Relaxed structures: P-3m1 Sb2Te(0001) on Pmc21 InGaN2(010) [wurtzite (10-10)]

7 cells of Sb2Te(0001) on 6 of InGaN2(010), with [1-540] along [001]; the film is strained by +1.4% and −4.5% in the plane and +2.7% along its normal. The learned potential PET-MAD placed the film on the substrate, for up to three pairs of terminations. DFT then relaxed up to 6 Å on each side of the interface, with the rest of the substrate held and the rest of the film rigid, and the same atoms of each slab alone.

The interface (48 Ga, 48 In, 96 N, 42 Sb and 21 Te atoms), relaxed in r2SCAN+rVV10:
255
Lattice="0 10.8993 0 -10.0234 -5.4497 0 0 0 53.76" pbc="T T F"
N -10.022 -2.232 7.272
N -6.681 -2.232 7.272
N -10.022 3.218 7.272
N -6.681 3.218 7.272
N -3.34 3.218 7.272
N -3.34 8.668 7.272
In -6.683 -0.203 7.497
In -3.342 -0.203 7.497
In -6.683 5.247 7.497
In -3.342 5.247 7.497
In -0.001 5.247 7.497
In -0.001 10.697 7.497
Ga -8.351 -2.736 8.11
Ga -8.351 2.714 8.11
Ga -5.01 2.714 8.11
Ga -1.669 2.714 8.11
Ga -5.01 8.164 8.11
Ga -1.669 8.164 8.11
N -8.354 0.776 8.312
N -5.013 0.776 8.312
N -1.672 0.776 8.312
N -8.354 6.226 8.312
N -5.013 6.226 8.312
N -1.672 6.226 8.312
N -8.353 -1.946 9.963
N -5.012 -1.946 9.963
N -8.353 3.503 9.963
N -5.012 3.503 9.963
N -1.671 3.503 9.963
N -1.671 8.953 9.963
Ga -8.353 -0.017 10.135
Ga -5.011 -0.017 10.135
Ga -1.67 -0.017 10.135
Ga -8.353 5.433 10.135
Ga -5.011 5.433 10.135
Ga -1.67 5.433 10.135
In -6.682 -2.709 11.033
N -6.682 0.566 10.987
N -3.341 0.567 10.987
N 0 0.566 10.987
In -6.682 2.741 11.033
In -3.341 2.741 11.033
In 0 2.741 11.033
N -6.682 6.016 10.987
N -3.341 6.016 10.987
N 0 6.016 10.987
In -3.341 8.19 11.033
In 0 8.19 11.033
N -6.682 -2.172 13.135
In -6.682 -0.001 13.069
In -3.341 -0.001 13.069
N -6.682 3.278 13.135
N -3.341 3.278 13.135
N 0 3.278 13.135
In -6.682 5.449 13.069
In -3.341 5.449 13.069
In 0 5.449 13.069
N -3.341 8.728 13.135
N 0 8.728 13.135
In 0 10.898 13.069
Ga -8.353 -2.732 14.044
Ga -8.353 2.717 14.044
Ga -5.012 2.717 14.044
Ga -1.671 2.717 14.044
Ga -5.012 8.167 14.044
Ga -1.671 8.167 14.044
N -8.353 0.774 14.143
N -5.012 0.774 14.143
N -1.671 0.774 14.143
N -8.353 6.223 14.143
N -5.012 6.223 14.143
N -1.671 6.223 14.143
N -8.353 -1.951 15.82
N -5.012 -1.951 15.82
N -8.353 3.499 15.82
N -5.012 3.499 15.82
N -1.671 3.499 15.82
N -1.671 8.948 15.82
Ga -8.353 -0.008 15.919
Ga -5.012 -0.008 15.919
Ga -1.671 -0.007 15.919
Ga -8.353 5.442 15.919
Ga -5.012 5.442 15.919
Ga -1.671 5.442 15.919
N -6.682 0.553 16.828
N -3.341 0.553 16.828
N 0 0.553 16.828
N -6.682 6.003 16.828
N -3.341 6.003 16.828
N 0 6.003 16.828
In -6.682 -2.726 16.894
In -6.682 2.724 16.894
In -3.341 2.724 16.894
In 0 2.724 16.894
In -3.341 8.173 16.894
In 0 8.173 16.894
In -6.682 -0.001 18.917
In -3.341 -0.001 18.917
In -6.682 5.449 18.917
In -3.341 5.449 18.917
In 0 5.449 18.917
In 0 10.898 18.917
N -6.682 -2.172 18.983
N -6.682 3.278 18.983
N -3.341 3.278 18.983
N 0 3.278 18.983
N -3.341 8.728 18.983
N 0 8.728 18.983
Ga -8.353 -2.732 19.892
Ga -8.353 2.717 19.892
Ga -5.012 2.717 19.892
Ga -1.671 2.717 19.892
Ga -5.012 8.167 19.892
Ga -1.671 8.167 19.892
N -8.353 0.774 19.991
N -5.012 0.774 19.991
N -1.671 0.774 19.991
N -8.353 6.223 19.991
N -5.012 6.223 19.991
N -1.671 6.223 19.991
N -8.353 -1.951 21.669
N -5.012 -1.951 21.669
N -8.353 3.499 21.669
N -5.012 3.499 21.669
N -1.671 3.499 21.669
N -1.671 8.948 21.669
Ga -8.353 -0.008 21.767
Ga -5.012 -0.008 21.767
Ga -1.671 -0.007 21.767
Ga -8.353 5.442 21.767
Ga -5.012 5.442 21.767
Ga -1.671 5.442 21.767
In -6.682 -2.726 22.742
N -6.682 0.553 22.676
N -3.341 0.553 22.676
N 0 0.553 22.676
In -6.682 2.724 22.742
In -3.341 2.724 22.742
In 0 2.724 22.742
N -6.682 6.003 22.676
N -3.341 6.003 22.676
N 0 6.003 22.676
In -3.341 8.173 22.742
In 0 8.173 22.742
N -6.679 -2.163 24.835
In -6.681 0.009 24.764
In -3.349 0.002 24.772
In -0.006 0.011 24.764
N -6.678 3.274 24.826
N -3.351 3.3 24.828
N -0.006 3.279 24.837
In -6.66 5.439 24.757
In -0.031 5.442 24.757
In -3.353 5.464 24.779
N -3.354 8.72 24.835
N -0.013 8.735 24.814
Ga -8.346 -2.726 25.715
Ga -5.02 -2.726 25.746
Ga -8.37 2.702 25.685
Ga -5.005 2.712 25.73
Ga -1.692 2.723 25.726
Ga -1.672 8.165 25.72
N -8.383 0.766 25.798
N -5.021 0.777 25.829
N -1.674 0.79 25.806
N -8.321 6.239 25.794
N -5.02 6.231 25.892
N -1.685 6.225 25.871
N -8.336 3.505 27.436
N -8.374 -1.957 27.523
N -5.035 -1.944 27.533
N -5.003 3.517 27.526
N -1.691 3.526 27.519
Ga -8.397 5.444 27.547
N -1.674 8.962 27.47
Ga -8.344 0.003 27.583
Ga -1.694 0.02 27.627
Ga -5.009 0.029 27.663
Ga -5.021 5.445 27.659
Ga -1.659 5.462 27.656
N -10.011 -4.981 28.436
In -6.695 2.597 28.445
In -0.03 2.564 28.441
N -6.719 0.514 28.475
N -10.016 0.632 28.515
N -3.34 0.553 28.476
In -6.702 -2.678 28.617
In -3.341 2.646 28.611
In -10.013 2.884 28.582
N -6.708 6.005 28.612
N -3.348 6.058 28.609
In -3.333 8.245 28.559
Sb -7.26 4.87 30.375
Sb -9.405 0.232 30.557
Sb -3.438 5.02 30.561
Sb -2.534 9.171 31.149
Sb -5.139 1.445 31.211
Sb -0.803 2.196 31.267
Sb -6.508 -2.339 31.446
Sb -9.808 2.964 31.447
Sb -8.372 -4.269 32.427
Sb -1.26 4.681 32.544
Sb -4.127 7.264 32.472
Sb -5.465 3.945 32.55
Sb -2.786 0.672 32.731
Sb -7.061 0.099 32.838
Sb -4.769 -0.834 34.929
Sb -8.982 -1.621 35.002
Sb -0.415 -0.074 35.033
Sb -7.524 2.316 35.014
Sb -3.25 3.075 34.988
Sb -6.135 6.171 35.047
Sb -1.825 6.978 35.024
Sb -6.62 -2.345 36.565
Sb -9.484 0.769 36.565
Sb -5.188 1.548 36.565
Sb -0.892 2.326 36.565
Sb -8.052 4.662 36.565
Sb -3.756 5.441 36.565
Sb -2.324 9.333 36.565
Te -8.485 -3.967 39.225
Te -7.053 -0.074 39.225
Te -2.757 0.704 39.225
Te -9.917 3.04 39.225
Te -5.621 3.818 39.225
Te -1.325 4.597 39.225
Te -4.189 7.711 39.225
Sb -8.974 -1.605 40.949
Sb -4.678 -0.826 40.949
Sb -0.382 -0.048 40.949
Sb -7.542 2.288 40.949
Sb -3.246 3.066 40.949
Sb -6.11 6.18 40.949
Sb -1.814 6.959 40.949
Te -6.636 -2.311 42.905
Te -9.5 0.804 42.905
Te -5.204 1.582 42.905
Te -0.908 2.361 42.905
Te -8.068 4.696 42.905
Te -3.772 5.475 42.905
Te -2.34 9.367 42.905
Sb -8.578 -3.817 44.904
Sb -7.147 0.075 44.904
Sb -2.851 0.854 44.904
Sb -10.01 3.189 44.904
Sb -5.715 3.968 44.904
Sb -1.419 4.746 44.904
Sb -4.283 7.86 44.904
Te -9.083 -1.436 46.608
Te -4.787 -0.658 46.608
Te -0.491 0.121 46.608
Te -7.651 2.456 46.608
Te -3.355 3.235 46.608
Te -6.219 6.349 46.608
Te -1.923 7.128 46.608

The strained slab of P-3m1 Sb2Te(0001) alone (42 Sb and 21 Te atoms), relaxed in r2SCAN+rVV10:
63
Lattice="0 10.8993 0 -10.0234 -5.4497 0 0 0 28.8" pbc="T T F"
Sb -6.549 -2.49 6.619
Sb -9.413 0.625 6.62
Sb -5.117 1.402 6.62
Sb -0.821 2.181 6.62
Sb -7.981 4.518 6.62
Sb -3.685 5.296 6.62
Sb -2.253 9.188 6.619
Sb -8.474 -4.013 8.166
Sb -7.043 -0.121 8.166
Sb -2.747 0.658 8.166
Sb -9.906 2.994 8.166
Sb -5.611 3.772 8.166
Sb -1.315 4.55 8.166
Sb -4.179 7.666 8.166
Sb -9.019 -1.605 10.564
Sb -4.723 -0.827 10.564
Sb -0.428 -0.048 10.564
Sb -7.587 2.287 10.563
Sb -3.292 3.066 10.564
Sb -6.155 6.18 10.563
Sb -1.859 6.958 10.563
Sb -6.651 -2.345 12.105
Sb -9.515 0.769 12.105
Sb -5.219 1.547 12.105
Sb -0.923 2.326 12.105
Sb -8.083 4.662 12.105
Sb -3.787 5.44 12.105
Sb -2.355 9.333 12.105
Te -8.516 -3.967 14.765
Te -7.084 -0.075 14.765
Te -2.788 0.704 14.765
Te -9.948 3.039 14.765
Te -5.652 3.818 14.765
Te -1.356 4.596 14.765
Te -4.22 7.71 14.765
Sb -9.005 -1.605 16.489
Sb -4.709 -0.827 16.489
Sb -0.413 -0.048 16.489
Sb -7.573 2.287 16.489
Sb -3.277 3.066 16.489
Sb -6.141 6.18 16.489
Sb -1.845 6.958 16.489
Te -6.667 -2.311 18.445
Te -9.531 0.803 18.445
Te -5.235 1.582 18.445
Te -0.94 2.36 18.445
Te -8.099 4.696 18.445
Te -3.803 5.474 18.445
Te -2.371 9.367 18.445
Sb -8.609 -3.818 20.444
Sb -7.178 0.075 20.444
Sb -2.882 0.853 20.444
Sb -5.746 3.967 20.444
Sb -1.45 4.746 20.444
Sb -4.314 7.86 20.444
Sb -0.018 8.639 20.444
Te -9.114 -1.437 22.149
Te -4.818 -0.658 22.149
Te -0.522 0.12 22.149
Te -7.682 2.456 22.149
Te -3.386 3.234 22.149
Te -6.25 6.349 22.149
Te -1.954 7.127 22.149

The interface (48 Ga, 48 In, 96 N, 42 Sb and 21 Te atoms), relaxed in r2SCAN+rVV10:
255
Lattice="0 10.8993 0 -10.0234 -5.4497 0 0 0 53.76" pbc="T T F"
N -10.022 -2.232 7.191
N -6.681 -2.232 7.191
N -10.022 3.218 7.191
N -6.681 3.218 7.191
N -3.34 3.218 7.191
N -3.34 8.668 7.191
In -6.683 -0.203 7.417
In -3.342 -0.203 7.417
In -6.683 5.247 7.417
In -3.342 5.247 7.417
In -0.001 5.247 7.417
In -0.001 10.697 7.417
Ga -8.351 -2.736 8.03
Ga -8.351 2.714 8.03
Ga -5.01 2.714 8.03
Ga -1.669 2.714 8.03
Ga -5.01 8.164 8.03
Ga -1.669 8.164 8.03
N -8.354 0.776 8.232
N -5.013 0.776 8.232
N -1.672 0.776 8.232
N -8.354 6.226 8.232
N -5.013 6.226 8.232
N -1.672 6.226 8.232
N -8.353 -1.946 9.883
N -5.012 -1.946 9.883
N -8.353 3.503 9.883
N -5.012 3.503 9.883
N -1.671 3.503 9.883
N -1.671 8.953 9.883
Ga -8.353 -0.017 10.055
Ga -5.011 -0.017 10.055
Ga -1.67 -0.017 10.055
Ga -8.353 5.433 10.055
Ga -5.011 5.433 10.055
Ga -1.67 5.433 10.055
N -6.682 0.566 10.907
N -3.341 0.567 10.907
N 0 0.566 10.907
N -6.682 6.016 10.907
N -3.341 6.016 10.907
N 0 6.016 10.907
In -6.682 -2.709 10.952
In -6.682 2.741 10.952
In -3.341 2.741 10.952
In 0 2.741 10.952
In -3.341 8.19 10.952
In 0 8.19 10.952
In -6.682 -0.001 12.989
In -3.341 -0.001 12.989
In -6.682 5.449 12.989
In -3.341 5.449 12.989
In 0 5.449 12.989
In 0 10.898 12.989
N -6.682 -2.172 13.055
N -6.682 3.278 13.055
N -3.341 3.278 13.055
N 0 3.278 13.055
N -3.341 8.728 13.055
N 0 8.728 13.055
Ga -8.353 -2.732 13.964
Ga -8.353 2.717 13.964
Ga -5.012 2.717 13.964
Ga -1.671 2.717 13.964
Ga -5.012 8.167 13.964
Ga -1.671 8.167 13.964
N -8.353 0.774 14.062
N -5.012 0.774 14.062
N -1.671 0.774 14.062
N -8.353 6.223 14.062
N -5.012 6.223 14.062
N -1.671 6.223 14.062
N -8.353 -1.951 15.74
N -5.012 -1.951 15.74
N -8.353 3.499 15.74
N -5.012 3.499 15.74
N -1.671 3.499 15.74
N -1.671 8.948 15.74
Ga -8.353 -0.008 15.839
Ga -5.012 -0.008 15.839
Ga -1.671 -0.007 15.839
Ga -8.353 5.442 15.839
Ga -5.012 5.442 15.839
Ga -1.671 5.442 15.839
N -6.682 0.553 16.748
N -3.341 0.553 16.748
N 0 0.553 16.748
N -6.682 6.003 16.748
N -3.341 6.003 16.748
N 0 6.003 16.748
In -6.682 -2.726 16.814
In -6.682 2.724 16.814
In -3.341 2.724 16.814
In 0 2.724 16.814
In -3.341 8.173 16.814
In 0 8.173 16.814
In -6.682 -0.001 18.837
In -3.341 -0.001 18.837
In -6.682 5.449 18.837
In -3.341 5.449 18.837
In 0 5.449 18.837
In 0 10.898 18.837
N -6.682 -2.172 18.903
N -6.682 3.278 18.903
N -3.341 3.278 18.903
N 0 3.278 18.903
N -3.341 8.728 18.903
N 0 8.728 18.903
Ga -8.353 -2.732 19.812
Ga -8.353 2.717 19.812
Ga -5.012 2.717 19.812
Ga -1.671 2.717 19.812
Ga -5.012 8.167 19.812
Ga -1.671 8.167 19.812
N -8.353 0.774 19.911
N -5.012 0.774 19.911
N -1.671 0.774 19.911
N -8.353 6.223 19.911
N -5.012 6.223 19.911
N -1.671 6.223 19.911
N -8.353 -1.951 21.589
N -5.012 -1.951 21.589
N -8.353 3.499 21.589
N -5.012 3.499 21.589
N -1.671 3.499 21.589
N -1.671 8.948 21.589
Ga -8.353 -0.008 21.687
Ga -5.012 -0.008 21.687
Ga -1.671 -0.007 21.687
Ga -8.353 5.442 21.687
Ga -5.012 5.442 21.687
Ga -1.671 5.442 21.687
N -6.682 0.553 22.596
N -3.341 0.553 22.596
N 0 0.553 22.596
N -6.682 6.003 22.596
N -3.341 6.003 22.596
N 0 6.003 22.596
In -6.682 -2.726 22.662
In -6.682 2.724 22.662
In -3.341 2.724 22.662
In 0 2.724 22.662
In -3.341 8.173 22.662
In 0 8.173 22.662
N -6.689 -2.166 24.742
In -6.691 0.01 24.69
In -3.334 0.014 24.693
In -0.005 0.009 24.692
In -6.688 5.461 24.685
In -3.34 5.451 24.684
In -0.013 5.465 24.691
N -3.334 8.739 24.738
N -6.69 3.296 24.755
N -3.337 3.289 24.756
N -0.006 3.293 24.756
N -0.011 8.736 24.761
Ga -8.356 -2.74 25.636
Ga -8.361 2.72 25.644
Ga -5.016 2.726 25.626
Ga -1.667 2.717 25.647
Ga -5.006 8.166 25.606
N -8.368 0.787 25.732
N -5.012 0.798 25.717
N -8.353 6.225 25.745
N -5.004 6.228 25.75
Ga -1.685 8.173 25.65
N -1.666 0.785 25.761
N -1.695 6.234 25.773
N -8.367 -1.948 27.423
N -5.003 -1.934 27.356
N -5.018 3.533 27.443
N -1.669 8.969 27.445
Ga -5.032 0.01 27.528
N -8.348 3.528 27.456
N -1.688 3.521 27.46
Ga -5.081 5.479 27.541
Ga -8.36 0.002 27.553
Ga -1.652 0.027 27.593
Ga -8.367 5.487 27.574
Ga -1.615 5.464 27.563
N -6.691 0.494 28.347
N -10.016 -4.888 28.444
In -6.663 -2.728 28.39
N -10.011 0.538 28.414
N -3.365 0.505 28.392
In -10.019 2.631 28.399
In -6.688 2.577 28.366
In -3.359 2.584 28.366
In -0.002 2.652 28.44
N -6.694 6.057 28.421
N -3.36 6.082 28.463
In -3.361 8.274 28.478
Te -3.483 5.197 30.405
Te -5 -1.952 30.922
Te -9.369 -1.186 30.941
Te -7.869 5.841 30.951
Te -2.073 1.223 31.201
Te -6.281 2.087 31.287
Te -0.65 8.238 31.256
Sb -1.41 5.611 32.548
Sb -5.45 6.529 32.457
Sb -9.708 -3.507 32.732
Sb -3.822 2.947 32.832
Sb -8.201 3.596 32.907
Sb -2.561 -1.151 32.986
Sb -6.927 -0.386 33.038
Te -8.849 1.04 34.724
Te -7.309 -2.87 34.755
Te -4.577 0.316 34.79
Te -3.091 7.265 34.793
Te -0.288 10.415 34.838
Te -1.641 3.388 34.906
Te -5.974 4.205 34.884
Sb -5.057 -2.131 36.794
Sb -9.353 -1.352 36.794
Sb -2.193 0.983 36.794
Sb -6.489 1.762 36.794
Sb -3.625 4.876 36.794
Sb -7.921 5.654 36.794
Sb -0.761 7.99 36.794
Te -9.842 -3.712 38.517
Te -2.682 -1.377 38.517
Te -6.978 -0.598 38.517
Te -4.114 2.516 38.517
Te -8.41 3.295 38.517
Te -1.25 5.63 38.517
Te -5.546 6.409 38.517
Sb -7.411 -2.867 41.178
Sb -4.547 0.247 41.178
Sb -8.843 1.026 41.178
Sb -1.684 3.361 41.178
Sb -5.979 4.14 41.178
Sb -3.115 7.254 41.178
Sb -0.252 10.368 41.178
Sb -5.05 -2.131 42.721
Sb -9.345 -1.353 42.721
Sb -2.186 0.983 42.721
Sb -6.482 1.761 42.721
Sb -3.618 4.875 42.721
Sb -7.913 5.654 42.721
Sb -0.754 7.989 42.721
Sb -9.863 -3.738 45.083
Sb -2.703 -1.402 45.083
Sb -6.999 -0.624 45.083
Sb -4.135 2.49 45.083
Sb -8.431 3.269 45.083
Sb -1.271 5.604 45.083
Sb -5.567 6.383 45.083
Sb -7.502 -3.004 46.63
Sb -4.638 0.11 46.63
Sb -8.934 0.888 46.63
Sb -1.774 3.224 46.63
Sb -6.07 4.003 46.63
Sb -3.206 7.117 46.63
Sb -0.342 10.231 46.63

The strained slab of P-3m1 Sb2Te(0001) alone (42 Sb and 21 Te atoms), relaxed in r2SCAN+rVV10:
63
Lattice="0 10.8993 0 -10.0234 -5.4497 0 0 0 28.8" pbc="T T F"
Te -4.966 -1.898 6.637
Te -9.262 -1.12 6.637
Te -2.102 1.216 6.637
Te -6.398 1.995 6.637
Te -3.534 5.108 6.637
Te -7.83 5.887 6.637
Te -0.67 8.223 6.637
Sb -9.758 -3.495 8.332
Sb -2.599 -1.159 8.332
Sb -6.895 -0.381 8.332
Sb -4.031 2.733 8.332
Sb -8.326 3.512 8.332
Sb -1.167 5.848 8.332
Sb -5.463 6.626 8.332
Te -7.414 -2.777 10.333
Te -4.551 0.337 10.333
Te -8.846 1.115 10.333
Te -1.687 3.451 10.333
Te -5.982 4.229 10.333
Te -3.119 7.343 10.333
Te -0.255 10.457 10.333
Sb -5.075 -2.072 12.311
Sb -9.371 -1.293 12.311
Sb -2.212 1.042 12.311
Sb -6.507 1.821 12.311
Sb -3.644 4.935 12.311
Sb -7.939 5.713 12.311
Sb -0.78 8.049 12.311
Te -9.86 -3.653 14.034
Te -2.701 -1.317 14.034
Te -6.997 -0.539 14.034
Te -4.133 2.575 14.034
Te -8.428 3.354 14.034
Te -1.269 5.689 14.034
Te -5.565 6.468 14.034
Sb -7.43 -2.808 16.696
Sb -4.566 0.306 16.696
Sb -8.861 1.085 16.696
Sb -1.702 3.42 16.696
Sb -5.998 4.199 16.696
Sb -3.134 7.313 16.696
Sb -0.27 10.427 16.696
Sb -5.068 -2.072 18.239
Sb -9.364 -1.294 18.239
Sb -2.204 1.042 18.239
Sb -6.5 1.82 18.239
Sb -3.636 4.934 18.239
Sb -7.932 5.713 18.239
Sb -0.772 8.049 18.239
Sb -9.881 -3.679 20.6
Sb -2.722 -1.343 20.6
Sb -7.017 -0.565 20.6
Sb -4.153 2.549 20.6
Sb -8.449 3.328 20.6
Sb -1.29 5.663 20.6
Sb -5.585 6.442 20.6
Sb -7.52 -2.945 22.147
Sb -4.657 0.169 22.147
Sb -8.952 0.948 22.147
Sb -1.793 3.283 22.147
Sb -6.088 4.062 22.147
Sb -3.225 7.176 22.147
Sb -0.361 10.29 22.147

The interface (48 Ga, 48 In, 96 N, 42 Sb and 21 Te atoms), relaxed in r2SCAN+rVV10:
255
Lattice="0 10.8993 0 -10.0234 -5.4497 0 0 0 53.76" pbc="T T F"
N -8.353 -1.939 7.137
N -5.012 -1.939 7.137
N -8.353 3.511 7.137
N -5.012 3.511 7.137
N -1.671 3.511 7.137
N -1.671 8.96 7.137
Ga -8.356 -0.173 7.503
Ga -5.015 -0.173 7.503
Ga -1.673 -0.173 7.503
Ga -8.356 5.277 7.503
Ga -5.015 5.277 7.503
Ga -1.673 5.277 7.503
In -6.681 -2.706 8.084
N -6.685 0.595 8.086
N -3.344 0.595 8.086
N -0.003 0.595 8.086
In -6.681 2.744 8.084
In -3.34 2.744 8.084
In 0.001 2.744 8.084
N -6.685 6.044 8.086
N -3.344 6.044 8.086
N -0.003 6.044 8.086
In -3.34 8.194 8.084
In 0.001 8.194 8.084
N -6.684 -2.188 10.248
In -6.685 -0.029 10.238
In -3.344 -0.029 10.238
N -6.684 3.261 10.248
N -3.343 3.261 10.248
N -0.002 3.261 10.248
In -6.685 5.421 10.238
In -3.344 5.421 10.238
In -0.003 5.421 10.238
N -3.343 8.711 10.248
N -0.002 8.711 10.248
In -0.003 10.87 10.238
Ga -8.354 -2.722 11.15
Ga -5.013 -2.722 11.15
Ga -8.354 2.728 11.15
Ga -5.013 2.728 11.15
Ga -1.671 2.728 11.15
Ga -1.671 8.178 11.15
N -8.355 0.78 11.26
N -5.014 0.78 11.26
N -1.673 0.78 11.26
N -8.355 6.23 11.26
N -5.014 6.23 11.26
N -1.673 6.23 11.26
N -8.353 -1.951 12.939
N -5.012 -1.951 12.939
N -8.353 3.499 12.939
N -5.012 3.499 12.939
N -1.671 3.499 12.939
N -1.671 8.948 12.939
Ga -8.353 -0.008 13.038
Ga -5.012 -0.008 13.038
Ga -1.671 -0.007 13.038
Ga -8.353 5.442 13.038
Ga -5.012 5.442 13.038
Ga -1.671 5.442 13.038
N -6.682 0.553 13.947
N -3.341 0.553 13.947
N 0 0.553 13.947
N -6.682 6.003 13.947
N -3.341 6.003 13.947
N 0 6.003 13.947
In -6.682 -2.726 14.012
In -6.682 2.724 14.012
In -3.341 2.724 14.012
In 0 2.724 14.012
In -3.341 8.173 14.012
In 0 8.173 14.012
In -6.682 -0.001 16.036
In -3.341 -0.001 16.036
In -6.682 5.449 16.036
In -3.341 5.449 16.036
In 0 5.449 16.036
In 0 10.898 16.036
N -6.682 -2.172 16.102
N -6.682 3.278 16.102
N -3.341 3.278 16.102
N 0 3.278 16.102
N -3.341 8.728 16.102
N 0 8.728 16.102
Ga -8.353 -2.732 17.011
Ga -8.353 2.717 17.011
Ga -5.012 2.717 17.011
Ga -1.671 2.717 17.011
Ga -5.012 8.167 17.011
Ga -1.671 8.167 17.011
N -8.353 0.774 17.11
N -5.012 0.774 17.11
N -1.671 0.774 17.11
N -8.353 6.223 17.11
N -5.012 6.223 17.11
N -1.671 6.223 17.11
N -8.353 -1.951 18.787
N -5.012 -1.951 18.787
N -8.353 3.499 18.787
N -5.012 3.499 18.787
N -1.671 3.499 18.787
N -1.671 8.948 18.787
Ga -8.353 -0.008 18.886
Ga -5.012 -0.008 18.886
Ga -1.671 -0.007 18.886
Ga -8.353 5.442 18.886
Ga -5.012 5.442 18.886
Ga -1.671 5.442 18.886
N -6.682 0.553 19.795
N -3.341 0.553 19.795
N 0 0.553 19.795
N -6.682 6.003 19.795
N -3.341 6.003 19.795
N 0 6.003 19.795
In -6.682 -2.726 19.861
In -6.682 2.724 19.861
In -3.341 2.724 19.861
In 0 2.724 19.861
In -3.341 8.173 19.861
In 0 8.173 19.861
In -6.682 -0.001 21.884
In -3.341 -0.001 21.884
In -6.682 5.449 21.884
In -3.341 5.449 21.884
In 0 5.449 21.884
In 0 10.898 21.884
N -6.682 -2.172 21.95
N -6.682 3.278 21.95
N -3.341 3.278 21.95
N 0 3.278 21.95
N -3.341 8.728 21.95
N 0 8.728 21.95
Ga -8.353 -2.732 22.859
Ga -8.353 2.717 22.859
Ga -5.012 2.717 22.859
Ga -1.671 2.717 22.859
Ga -5.012 8.167 22.859
Ga -1.671 8.167 22.859
N -8.353 0.774 22.958
N -5.012 0.774 22.958
N -1.671 0.774 22.958
N -8.353 6.223 22.958
N -5.012 6.223 22.958
N -1.671 6.223 22.958
N -8.359 -1.938 24.622
N -4.999 -1.935 24.628
N -8.353 3.501 24.641
N -5.019 3.498 24.65
N -1.694 3.511 24.628
N -1.673 8.956 24.636
Ga -8.354 0.011 24.739
Ga -5.006 0.015 24.74
Ga -1.677 0.001 24.739
Ga -8.362 5.441 24.738
Ga -5.012 5.444 24.743
Ga -1.68 5.457 24.743
In -6.68 -2.746 25.624
N -6.676 0.559 25.619
N -3.328 0.572 25.645
In -0.02 2.711 25.634
N -6.698 5.993 25.636
N -0.006 6.005 25.623
N -0.009 0.547 25.66
In -6.688 2.715 25.716
In -3.346 2.74 25.727
N -3.352 5.991 25.657
In -3.34 8.149 25.675
In -0.002 8.161 25.684
N -6.684 -2.123 27.738
In -6.662 0.042 27.747
N -0.014 3.303 27.737
In -0.027 0.022 27.785
In -3.357 0.063 27.762
In -6.694 5.434 27.754
In -3.365 5.463 27.823
In -0.019 5.471 27.759
N -3.362 8.801 27.799
N -0.019 8.778 27.812
N -6.722 3.292 27.866
N -3.333 3.304 27.864
Ga -8.357 -2.794 28.334
Ga -5.03 8.061 28.439
Ga -1.7 8.068 28.493
Ga -8.398 2.556 28.58
N -8.351 0.713 28.728
Ga -5.024 2.627 28.657
Ga -1.644 2.72 28.662
N -1.679 6.258 28.744
N -5.007 0.774 28.782
N -8.371 6.303 28.774
N -5.068 6.258 28.755
N -1.671 0.829 28.876
Sb -1.999 -0.24 30.854
Sb -7.758 5.967 31.008
Sb -6.232 -0.877 31.091
Sb -0.76 3.825 31.13
Sb -9.179 2.378 31.32
Sb -3.534 7.026 31.338
Sb -4.932 3.161 31.366
Sb -8.268 -2.482 32.456
Sb -2.527 2.066 32.546
Sb -6.821 1.445 32.696
Sb -1.136 6.211 32.731
Sb -9.764 4.759 32.755
Sb -4.023 -1.506 32.864
Sb -5.395 5.531 32.913
Sb -5.935 -3.06 35.13
Sb -3.123 4.701 35.117
Sb -1.663 8.589 35.149
Sb -8.833 0.013 35.166
Sb -4.537 0.8 35.18
Sb -0.225 1.598 35.176
Sb -7.399 3.922 35.154
Sb -6.459 -0.71 36.707
Sb -2.164 0.069 36.707
Sb -9.323 2.405 36.707
Sb -5.027 3.183 36.707
Sb -0.732 3.961 36.707
Sb -7.891 6.297 36.707
Sb -3.596 7.076 36.707
Te -8.325 -2.332 39.368
Te -4.029 -1.553 39.368
Te -6.893 1.561 39.368
Te -2.597 2.339 39.368
Te -9.757 4.675 39.368
Te -5.461 5.453 39.368
Te -1.165 6.232 39.368
Sb -5.95 -3.084 41.092
Sb -8.813 0.03 41.092
Sb -4.518 0.809 41.092
Sb -0.222 1.587 41.092
Sb -7.382 3.923 41.092
Sb -3.086 4.701 41.092
Sb -1.654 8.594 41.092
Te -6.476 -0.675 43.048
Te -2.18 0.103 43.048
Te -9.339 2.439 43.048
Te -5.044 3.217 43.048
Te -0.748 3.996 43.048
Te -7.908 6.331 43.048
Te -3.612 7.11 43.048
Sb -8.418 -2.182 45.047
Sb -4.122 -1.404 45.047
Sb -6.986 1.71 45.047
Sb -2.69 2.489 45.047
Sb -9.85 4.824 45.047
Sb -5.554 5.603 45.047
Sb -1.258 6.381 45.047
Te -6.059 -2.915 46.751
Te -8.922 0.199 46.751
Te -4.627 0.977 46.751
Te -0.331 1.756 46.751
Te -7.49 4.091 46.751
Te -3.195 4.87 46.751
Te -1.763 8.763 46.751
